Relaxed crystal structures

Rb2MnF6 (Fm-3m), relaxed in r2SCAN+U+rVV10:
{"group": "Fm-3m", "cell": {"a": 8.356}, "sites": [["Rb", "8c", 0.25, 0.25, 0.25], ["Mn", "4a", 0, 0, 0], ["F", "24e", 0.2168, 0, 0]]}

Cs2MnF5 (Cmc21), relaxed in PBE+U:
{"group": "Cmc2_1", "cell": {"a": 9.213, "b": 12.706, "c": 6.444}, "sites": [["Cs", "8b", 0.2425, 0.1431, 0.75], ["Mn", "4a", 0, 0.1173, 0.2431], ["F", "4a", 0, 0.0062, 0.0452], ["F", "4a", 0, 0.2189, 0.4556], ["F", "4a", 0, 0.2331, 0.0218], ["F", "8b", 0.2031, 0.108, 0.2572]]}

Cs2RbMn2F9 (C2), relaxed in r2SCAN+U+rVV10:
{"group": "C2", "cell": {"a": 10.155, "b": 6.064, "c": 7.813, "beta": 88.66}, "sites": [["Rb", "2a", 0, 0, 0], ["Cs", "4c", 0.6703, 0.008, 0.3684], ["Mn", "4c", 0.3372, 0.0102, 0.1475], ["F", "2a", 0, 0.4957, 0], ["F", "4c", 0.2608, 0.2179, 0.0018], ["F", "4c", 0.1832, 0.9995, 0.2755], ["F", "4c", 0.4077, 0.7904, 0.2737], ["F", "4c", 0.417, 0.2414, 0.2853]]}

CsMnF4 (P-62m), relaxed in r2SCAN+U+rVV10:
{"group": "P-62m", "cell": {"a": 9.231, "c": 4.125}, "sites": [["Cs", "3f", 0.4219, 0, 0], ["Mn", "3g", 0.7684, 0, 0.5], ["F", "3f", 0.7746, 0, 0], ["F", "3g", 0.1712, 0, 0.5], ["F", "6k", 0.1649, 0.7143, 0.5]]}
